Relaxed structures: Na5Cd2As3

The amount of Ba in Na5Cd2As3 was varied, by putting it in place of one Na atom (11-fold site) in cells of 20 and 10 atoms. In each cell the atoms and the lattice relaxed.

Ba substituting for Na (11-fold site) in Na5Cd2As3 (I4/mmm), 10% Ba, relaxed in r2SCAN (VASP):
20
Lattice="4.822 4.9219 0 4.8291 -4.9291 0 -2.411 -2.4609 -10.6535" pbc="T T T"
As -2.313 -2.462 -10.622
As 2.317 -2.463 -10.622
Na -0.011 -4.442 -10.496
Na 0.014 -0.483 -10.496
Na 2.416 -4.927 -8.658
Na 4.827 -2.466 -8.696
Na 2.413 -0.002 -8.619
Na 0.002 -2.463 -8.367
As 4.837 -4.909 -6.858
As 4.817 -0.024 -6.858
Cd 2.416 -4.927 -5.47
Cd 4.827 -2.466 -5.438
Cd 2.413 -0.002 -5.375
Cd 4.824 2.459 -5.319
As 2.425 -2.429 -3.895
As 2.4 2.425 -3.895
Na 2.413 -0.002 -2.186
Na 4.827 -2.466 -2.034
Na 4.824 2.459 -1.999
Ba 7.238 -0.005 -1.941

Ba substituting for Na (11-fold site) in Na5Cd2As3 (I4/mmm), 10% Ba, relaxed in PBEsol (VASP):
20
Lattice="4.7961 4.8734 0 4.7962 -4.8737 0 -2.398 -2.4367 -10.6966" pbc="T T T"
As -2.324 -2.437 -10.681
As 2.324 -2.437 -10.681
Na -0.002 -4.443 -10.559
Na 0.002 -0.431 -10.559
Na 2.398 -4.874 -8.662
Na 4.796 -2.437 -8.728
Na 2.398 0 -8.639
Na 0 -2.437 -8.413
As 4.806 -4.856 -6.848
As 4.786 -0.018 -6.848
Cd 2.398 -4.874 -5.471
Cd 4.796 -2.437 -5.446
Cd 2.398 0 -5.386
Cd 4.796 2.437 -5.344
As 2.409 -2.421 -3.928
As 2.387 2.421 -3.928
Na 2.398 0 -2.203
Na 4.796 -2.437 -2.047
Ba 7.194 0 -1.963
Na 4.796 2.437 -2.025

Ba substituting for Na (11-fold site) in Na5Cd2As3 (I4/mmm), 20% Ba, relaxed in r2SCAN (VASP):
10
Lattice="4.9142 0 0 0 5.0272 0 -2.4571 2.5136 10.7548" pbc="T T T"
As 0 5.027 0.048
Na 2.457 2.514 0.395
Na 0 2.514 2.068
Na 2.457 5.027 2.13
As 2.457 2.514 3.794
Cd 0 2.514 5.172
Cd 2.457 5.027 5.26
As 0 5.027 6.712
Ba 0 2.514 8.68
Na 2.457 5.027 8.759

Ba substituting for Na (11-fold site) in Na5Cd2As3 (I4/mmm), 20% Ba, relaxed in PBEsol (VASP):
10
Lattice="4.8778 0 0 0 4.9801 0 -2.4389 2.4901 10.7529" pbc="T T T"
As 0 4.98 0.013
Na 2.439 2.49 0.346
Na 0 2.49 2.084
Na 2.439 4.98 2.132
As 2.439 2.49 3.838
Cd 0 2.49 5.199
Cd 2.439 4.98 5.27
As 0 4.98 6.712
Ba 0 2.49 8.664
Na 2.439 4.98 8.754
